Relaxed point defects in RbVAgCuS4 (Ama2)

Each is one defect in a periodic cell, named by the atoms that it adds and removes. Nearby atoms may have rearranged, and its site needn't be the most stable one. Unless it was free, the lattice is the bulk crystal's, which may come from another functional.

One Ag vacancy (Ag7Cu8Rb8S32V8), relaxed in r2SCAN:
63
Lattice="-7.4584 -9.1486 2.9178 0 -18.2971 5.8356 -14.9168 -9.1486 14.5889" pbc="T T T"
S -1.84 -3.753 1.225
V -5.594 -7.153 2.939
S -1.889 -12.902 4.143
S -1.873 -9.241 4.146
S -5.594 -8.937 4.207
S -5.594 -5.445 4.171
Rb -5.594 -12.5 4.295
V -5.594 -16.327 5.865
Ag -9.319 -11.076 5.857
S -1.856 -18.39 7.063
S -5.594 -18.211 7.061
S -5.594 -14.542 7.072
Rb -5.594 -21.769 7.209
Rb -9.459 -14.937 7.261
S -7.329 -7.151 7.504
S -11.14 -11.147 7.575
S -7.485 -11.108 7.563
Cu -7.459 -9.104 8.619
Ag -9.327 -20.225 8.775
Ag -5.594 -16.373 8.776
V -9.305 -11.109 8.773
S -9.28 -12.882 9.999
Rb -13.052 -12.78 10.006
S -9.315 -9.222 9.953
Rb -9.187 -24.085 10.178
S -11.317 -16.299 10.421
S -11.161 -20.257 10.481
S -7.506 -20.296 10.493
S -7.425 -16.323 10.482
Cu -11.187 -18.253 11.537
Cu -7.459 -18.306 11.573
V -9.341 -20.258 11.691
V -13.052 -16.317 11.684
S -9.366 -22.03 12.917
S -9.331 -18.371 12.87
S -13.052 -18.206 12.882
S -13.052 -14.523 12.923
Rb -13.052 -21.698 13.034
Rb -16.702 -14.883 12.994
S -11.221 -25.472 13.399
S -14.943 -11.106 13.413
Cu -11.187 -27.454 14.491
V -13.052 -25.491 14.605
Ag -16.794 -20.177 14.613
Ag -13.052 -16.368 14.614
S -13.052 -27.378 15.793
S -13.052 -23.714 15.819
Rb -16.861 -24.032 15.912
S -18.62 -20.254 16.33
S -14.962 -20.274 16.327
S -18.671 -16.319 16.308
S -14.88 -16.315 16.332
Cu -14.922 -18.293 17.427
Ag -16.769 -29.325 17.531
Ag -13.052 -25.558 17.523
V -16.794 -20.261 17.53
Cu -18.683 -18.286 17.456
S -18.601 -29.422 19.245
S -14.892 -25.468 19.226
S -18.683 -25.464 19.25
Cu -18.641 -27.442 20.345
V -16.769 -29.409 20.447
Cu -14.88 -27.435 20.374
